Relaxed structures from a DFT study of interstitial C near the interface of SiO2 on 4H-SiC(1-100)

They can include metastable forms and reference structures, such as a clean host or a free molecule. Learned potentials proposed many of the starting structures, and made any amorphous part.

A periodic cell (C161H8O138Si224, charge +2), relaxed in HSE06:
531
Lattice="12.3112 10.0772 0 -12.3112 10.0772 0 -0.1149 0.7693 25.09" pbc="T T T"
Si -4.685 5.173 0.201
Si 4.534 5.28 0.183
C -4.54 7.077 0.207
C 7.772 7.072 0.209
C -7.697 7.195 0.166
C 1.495 7.182 0.245
C 4.612 7.193 0.168
H -9.269 10.028 0.188
H 3.041 10.031 0.185
Si -4.678 15.244 0.203
Si 4.533 15.359 0.187
Si 1.484 5.291 0.317
Si 1.486 15.371 0.33
C 1.497 17.261 0.257
Si -1.562 5.145 0.362
C -1.564 7.038 0.376
Si -1.555 15.222 0.372
C -1.561 17.114 0.385
Si 3.033 2.784 1.127
C -3.158 4.543 1.141
Si -9.247 7.762 1.143
Si -6.139 7.773 1.062
Si 3.06 7.763 1.136
Si 6.172 7.772 1.061
Si -6.208 12.769 1.149
Si 3.033 12.865 1.133
C -3.152 14.618 1.145
C -6.23 14.655 1.061
C 6.079 14.656 1.066
Si -0.013 2.648 1.169
Si -3.123 2.698 1.241
C -0.008 4.534 1.177
C 3.04 4.677 1.188
Si -3.092 7.759 1.207
Si -0.027 7.76 1.188
Si 9.221 7.758 1.211
C -9.262 9.63 1.212
C -0.071 9.638 1.208
C 3.049 9.631 1.208
C -6.137 9.656 1.175
C -3.113 9.655 1.196
C 6.174 9.656 1.174
C 9.197 9.653 1.199
Si -0.01 12.726 1.173
Si -3.12 12.773 1.241
Si 6.102 12.771 1.151
C -0.004 14.612 1.191
C 3.041 14.757 1.198
Si -0.023 17.837 1.199
C -0.072 19.715 1.213
C 1.534 2.086 2.036
Si -7.712 10.28 2.03
Si 1.505 10.273 2.049
Si 4.598 10.282 2.029
C -7.755 12.179 2.01
C 1.536 12.166 2.042
C 4.556 12.181 2.015
C -1.565 2.081 2.084
Si -10.806 10.271 2.052
Si -4.641 10.268 2.1
Si -1.583 10.264 2.106
Si 7.669 10.269 2.101
Si 10.727 10.264 2.11
C -4.672 12.163 2.079
C -1.562 12.158 2.086
C 7.637 12.164 2.081
Si -6.199 5.219 2.883
Si -3.131 5.213 2.921
Si -0.03 5.201 2.944
Si 6.115 5.218 2.876
Si 3.046 5.252 2.947
C -6.159 7.118 2.862
C -0.027 7.101 2.945
C 3.055 7.139 2.923
C 6.154 7.117 2.859
Si -3.125 15.29 2.923
C 3.058 17.216 2.931
C -3.103 7.108 2.956
Si -0.023 15.278 2.959
Si 3.05 15.33 2.958
C -3.098 17.185 2.96
C -0.02 17.178 2.957
Si -1.569 2.705 3.84
Si 1.515 2.705 3.814
C -4.666 4.595 3.81
C -1.585 4.591 3.819
C 1.508 4.595 3.832
C 4.589 4.6 3.803
Si -4.646 7.736 3.816
Si -1.564 7.732 3.837
Si 1.51 7.749 3.816
Si 7.668 7.737 3.811
Si -7.703 7.752 3.789
Si 4.607 7.755 3.778
C -10.808 9.634 3.832
C -7.711 9.64 3.812
C 1.503 9.637 3.828
C 4.599 9.643 3.811
Si -7.737 12.786 3.797
Si -4.656 12.783 3.833
Si -1.566 12.781 3.842
Si 1.517 12.786 3.822
Si 4.574 12.79 3.803
Si 7.653 12.786 3.837
C -4.663 14.671 3.805
C -1.58 14.668 3.827
C 4.589 14.679 3.815
Si -1.558 17.81 3.842
Si 1.518 17.824 3.832
C -4.64 9.624 3.856
C -1.573 9.621 3.862
C 7.671 9.625 3.857
C 10.738 9.621 3.867
C 1.516 14.675 3.853
Si -0.028 0.185 4.726
C -0.028 2.081 4.713
Si -9.259 10.259 4.699
Si -6.184 10.263 4.71
Si -3.106 10.259 4.738
Si -0.029 10.263 4.723
Si 3.051 10.267 4.698
Si 6.126 10.268 4.709
Si 9.204 10.261 4.74
C -9.264 12.154 4.697
C -6.197 12.157 4.693
C -3.109 12.157 4.725
C -0.027 12.16 4.717
C 3.048 12.161 4.707
C 6.114 12.16 4.699
C 9.201 12.157 4.726
Si -4.655 5.227 5.588
Si -1.583 5.226 5.592
Si 1.491 5.227 5.593
Si 4.586 5.228 5.569
C -7.712 7.124 5.579
C -4.646 7.118 5.595
C -1.573 7.116 5.611
C 1.499 7.122 5.594
C 4.596 7.125 5.568
C 7.671 7.118 5.59
Si -4.65 15.304 5.578
Si -1.571 15.303 5.599
Si 1.508 15.305 5.622
Si 4.589 15.306 5.588
C -1.562 17.193 5.617
C 1.513 17.198 5.619
Si -0.038 2.708 6.479
C -3.113 4.595 6.487
C -0.051 4.597 6.489
C 3.038 4.592 6.457
Si -6.179 7.744 6.476
Si -3.11 7.743 6.491
Si -0.041 7.744 6.493
Si 3.043 7.749 6.45
Si 6.135 7.748 6.456
C -9.263 9.629 6.482
C -6.179 9.632 6.486
C -3.101 9.633 6.51
C -0.033 9.632 6.499
C 3.047 9.636 6.48
C 6.13 9.633 6.484
C 9.209 9.632 6.515
Si -9.271 12.779 6.458
Si -6.188 12.779 6.453
Si -3.103 12.781 6.492
Si -0.035 12.785 6.485
Si 3.043 12.786 6.474
Si 6.123 12.785 6.462
Si 9.206 12.784 6.496
C -6.188 14.669 6.455
C -3.109 14.672 6.485
C -0.043 14.675 6.504
C 3.054 14.675 6.504
C 6.119 14.671 6.472
Si -3.101 17.823 6.482
Si -0.029 17.82 6.505
Si 3.061 17.817 6.486
C -0.031 19.708 6.504
Si 4.591 10.271 7.35
C -7.723 12.15 7.323
C 4.589 12.159 7.334
C -1.562 2.088 7.4
C 1.497 2.079 7.352
Si -10.801 10.262 7.369
Si -7.721 10.257 7.351
Si -4.642 10.263 7.372
Si -1.563 10.266 7.395
Si 1.503 10.267 7.369
Si 7.665 10.266 7.373
Si 10.75 10.268 7.394
C -4.651 12.16 7.359
C -1.563 12.167 7.401
C 1.495 12.16 7.361
C 7.659 12.155 7.363
Si 3.014 5.226 8.213
C -6.171 7.117 8.25
C 3.03 7.12 8.224
C 6.143 7.12 8.233
Si -6.196 15.308 8.205
Si 6.119 15.3 8.238
Si -3.115 5.226 8.263
Si -0.07 5.227 8.265
C -3.113 7.122 8.271
C -0.056 7.12 8.279
Si -3.093 15.308 8.251
Si -0.045 15.304 8.28
Si 3.057 15.297 8.287
C -3.095 17.197 8.263
C -0.037 17.197 8.297
C 3.065 17.194 8.279
Si 1.484 2.701 9.111
C -4.665 4.586 9.107
C 1.473 4.592 9.123
C 4.568 4.588 9.067
Si -7.687 7.735 9.148
Si 1.492 7.748 9.127
Si 4.583 7.752 9.056
Si 7.685 7.751 9.121
C -7.711 9.626 9.127
C 1.496 9.633 9.15
C 4.595 9.622 9.123
Si -7.727 12.777 9.064
Si -4.649 12.78 9.121
Si 1.484 12.776 9.125
Si 4.593 12.771 9.088
Si 7.655 12.773 9.129
C -4.658 14.673 9.104
Si -1.562 2.714 9.182
C -1.596 4.605 9.211
Si -1.594 7.749 9.18
Si -4.645 7.752 9.154
C -10.804 9.629 9.152
C -4.636 9.644 9.152
C -1.56 9.64 9.177
C 7.676 9.625 9.16
C 10.756 9.637 9.18
Si -1.558 12.788 9.183
C -1.585 14.684 9.211
C 1.487 14.666 9.156
C 4.611 14.663 9.179
Si -1.578 17.827 9.182
Si 1.517 17.819 9.155
C -9.262 12.129 9.909
C 3.048 12.123 9.913
Si -9.249 10.231 10.005
Si 3.051 10.233 9.999
Si 6.127 10.224 10.03
Si -6.184 10.282 9.999
Si -3.097 10.276 10.046
Si 9.215 10.271 10.04
C 6.106 12.11 9.986
C 9.193 12.148 10.021
C -6.203 12.184 9.986
C -3.12 12.165 10.026
C -0.009 2.1 10.104
Si -0.028 10.27 10.081
C -0.018 12.176 10.109
Si -0.011 20.351 10.065
Si -4.675 5.233 10.848
Si 4.512 5.262 10.782
C 4.581 7.128 10.8
Si -4.599 15.337 10.816
Si 1.447 5.243 10.883
C -7.645 7.117 10.938
C -4.642 7.137 10.941
C 1.489 7.13 10.907
C 7.705 7.131 10.925
Si 1.485 15.309 10.92
C 1.519 17.204 10.94
Si -1.613 5.258 11.014
C -1.619 7.152 10.991
Si -1.577 15.326 11.009
Si 4.648 15.293 10.986
C -1.606 17.224 11.003
Si -9.277 12.789 11.599
Si 3.033 12.766 11.611
C 3.009 4.603 11.691
Si 3.07 7.717 11.72
Si 6.1 7.685 11.681
Si 6.062 12.737 11.726
Si -6.246 12.797 11.744
C -6.266 14.729 11.713
C 3.032 14.658 11.746
C -3.207 4.56 11.787
Si -6.139 7.817 11.838
Si -0.051 7.761 11.801
C -9.23 9.581 11.798
C 3.065 9.573 11.779
C -6.173 9.702 11.766
C -3.094 9.707 11.84
C 9.227 9.687 11.847
Si -3.094 12.756 11.792
Si 9.195 12.762 11.783
C -3.175 14.636 11.827
Si -0.024 17.836 11.811
Si 3.114 17.776 11.78
Si -0.001 2.77 11.91
C -0.054 4.656 11.912
Si -3.15 7.825 11.874
C -0.025 9.624 11.88
C 6.142 9.556 11.878
Si -0.013 12.823 11.921
C 6.204 14.61 11.864
C -0.049 14.723 11.935
Si -3.121 17.907 11.89
C -0.002 19.708 11.863
Si -7.716 10.305 12.65
C 4.511 12.143 12.598
C -7.793 12.205 12.589
C 7.598 12.162 12.646
C -1.571 2.109 12.681
C 1.629 2.07 12.669
Si -10.731 10.237 12.683
Si 1.561 10.217 12.687
Si 4.563 10.25 12.684
Si 7.675 10.288 12.723
Si 10.795 10.335 12.709
Si -4.662 10.351 12.67
C 1.609 12.123 12.654
C -4.703 12.249 12.662
C -1.577 12.163 12.716
Si -1.548 10.288 12.795
C -5.948 15.416 12.909
O -3.62 4.931 13.145
O 6.189 6.622 13.084
O 3.302 6.952 13.167
O 3.275 17.001 13.232
O -0.084 7.096 13.301
O -3.358 14.969 13.251
O -0.097 17.179 13.318
Si 2.994 5.367 13.391
Si 2.983 15.41 13.447
O -5.933 7.527 13.467
O -3.35 7.577 13.504
Si 7.152 14.509 13.526
Si 0.085 5.503 13.601
Si 0.073 15.58 13.626
O -3.265 17.653 13.584
H -1.641 2.469 13.715
H -1.634 12.549 13.742
O 2.112 12.603 13.932
O 7.316 12.891 13.875
O 2.156 2.545 13.951
O -4.873 12.893 13.966
Si -4.741 14.511 14.022
O 1.584 5.264 14.149
H 4.571 9.807 14.093
H -7.686 9.876 14.063
Si -8.517 12.908 14.122
Si 3.751 12.852 14.125
O 4.056 4.466 14.246
O -10.617 9.708 14.215
O -4.699 9.749 14.184
O 1.748 9.693 14.207
O 1.556 15.331 14.192
Si -4.657 8.119 14.337
O 7.824 9.771 14.295
O 10.868 9.914 14.306
O 3.993 14.475 14.316
O -1.47 9.835 14.368
O -0.898 5.047 14.796
Si 8.526 8.436 14.838
O -0.922 15.17 14.834
O -5.677 5.097 14.865
O 4.179 12.166 15.493
O -7.995 12.281 15.488
O -5.068 15.018 15.483
O 2.834 7.726 15.734
Si 1.788 8.981 15.655
Si 1.768 19.084 15.662
O 2.757 17.807 15.762
Si -1.091 19.587 15.815
O -4.656 7.843 15.927
Si -1.105 9.401 15.893
O 0.26 8.516 15.95
O 0.206 18.658 15.974
O 7.648 7.818 16.067
O 9.728 8.745 16.134
O -1.31 3.053 16.446
Si -0.985 4.645 16.36
O -7.247 6.413 16.436
O 5.141 6.396 16.408
Si -1.031 14.725 16.386
Si 6.094 15.237 16.384
O -1.326 13.14 16.469
O -2.338 8.657 16.589
O -10.027 10.114 16.728
O 2.313 10.078 16.732
Si -6.102 15.287 16.718
Si -8.332 7.52 16.835
Si 4.04 7.519 16.814
O -0.791 10.674 16.816
O 11.323 10.649 16.913
Si 4.166 12.927 16.924
Si -8.074 12.945 16.963
O 5.451 13.876 16.968
O -2.341 15.459 17.008
O 2.948 3.83 17.09
O 0.435 4.872 17.14
O -2.204 5.407 17.069
O -7.702 9.023 17.067
O 4.664 9.024 17.068
O 2.912 13.937 17.091
Si -3.787 8.353 17.238
O -6.799 13.905 17.165
O 0.363 14.997 17.198
O -4.906 5.268 17.271
Si 8.482 8.352 17.387
Si -0.654 2.03 17.508
Si -0.627 12.09 17.493
O 0.916 2.364 17.666
Si -8.72 10.146 17.709
Si 3.617 10.14 17.702
O 0.919 12.498 17.709
Si 1.521 3.869 17.832
O -8.121 11.637 17.913
O 4.174 11.648 17.923
Si 1.498 14.002 17.854
O -5.059 15.649 17.876
Si -3.52 5.523 18.007
O -4.501 9.641 17.971
O 7.824 9.663 18.037
O 3.341 7.081 18.209
Si -3.468 15.639 18.162
O 3.266 17.181 18.228
O -3.619 7.132 18.323
O -3.308 17.297 18.401
O -1.261 2.185 18.977
O -1.27 12.212 18.959
O -3.431 4.366 19.158
O -9.135 9.596 19.17
O 3.226 9.576 19.166
O -3.273 14.434 19.224
O 1.794 4.253 19.37
O 1.8 14.408 19.381
Si 3.376 8.005 19.548
Si -4.266 10.206 19.511
Si -8.965 8.025 19.563
O -2.698 9.789 19.639
Si 8.042 10.241 19.603
O 9.614 9.818 19.665
O -4.385 11.874 19.789
O 7.894 11.882 19.839
O -7.48 7.809 20.14
O 4.852 7.781 20.154
O -0.59 8.157 20.344
O 2.113 7.606 20.44
Si -3.705 13.307 20.368
Si 8.561 13.361 20.351
O -0.589 18.267 20.363
O -5.284 9.333 20.475
O 7.034 9.318 20.514
O 2.1 17.7 20.479
Si -1.026 2.192 20.586
Si -1.005 12.223 20.561
Si -1.611 9.366 20.755
Si -1.609 19.469 20.79
Si 1.226 4.334 20.884
Si 1.212 14.425 20.887
O 0.432 5.743 21.035
O 0.209 13.167 21.031
O -2.407 2.822 21.13
O 0.201 3.1 21.075
Si 0.645 7.35 21.059
Si -6.196 8.093 21.075
Si 6.12 8.064 21.104
O -0.737 10.704 21.052
O 11.541 10.748 21.083
O 0.404 15.829 21.059
Si 0.633 17.433 21.086
O -2.381 12.826 21.158
O -5.379 6.701 21.253
O 6.959 6.682 21.258
O -4.501 14.263 21.443
O 7.773 14.286 21.45
O 2.462 4.155 21.945
O -2.606 8.968 21.954
O 9.695 8.97 21.967
O 2.442 14.237 21.955
Si -4.521 5.673 22.181
Si -4.494 15.724 22.185
O -3.076 6.433 22.366
O -3.057 16.504 22.366
O -6.827 8.368 22.529
O 0.655 7.901 22.563
O 5.489 8.337 22.552
O 0.635 17.981 22.59
Si -2.926 7.895 23.083
O -9.373 8.981 23.14
O 2.943 8.983 23.137
Si -2.923 17.964 23.093
Si 2.755 4.512 23.499
Si 2.747 14.592 23.506
Si -7.835 8.941 23.629
Si 4.476 8.936 23.635
O -5.007 5.485 23.726
Si 1.412 8.796 23.654
O -11.547 10.303 23.707
O 0.763 10.301 23.701
O -4.984 15.544 23.728
Si 1.412 18.874 23.668
O 4.102 5.423 23.765
O -7.341 10.502 23.76
O 4.98 10.494 23.753
O 4.094 15.502 23.77
O 1.467 5.419 23.911
O -4.298 8.243 23.925
O 8.013 8.232 23.925
O -1.816 10.947 23.913
O 10.494 10.945 23.916
O -4.66 10.981 23.88
O 7.653 10.977 23.881
O 1.461 15.501 23.923
H -1.632 5.499 24.041
O -1.652 8.115 24.063
H -1.618 15.577 24.051
O -1.652 18.193 24.072
Si -0.329 1.036 24.587
O 2.866 3.266 24.573
Si -0.327 11.114 24.582
Si -6.133 11.199 24.572
Si 6.179 11.198 24.572
Si -3.238 11.287 24.621
Si 9.073 11.286 24.625
O 2.862 13.346 24.579
O -0.094 2.652 24.784
O -0.09 12.73 24.786
O -6.345 12.806 24.762
O 5.966 12.804 24.765
O -3.225 12.907 24.832
O 9.082 12.905 24.833
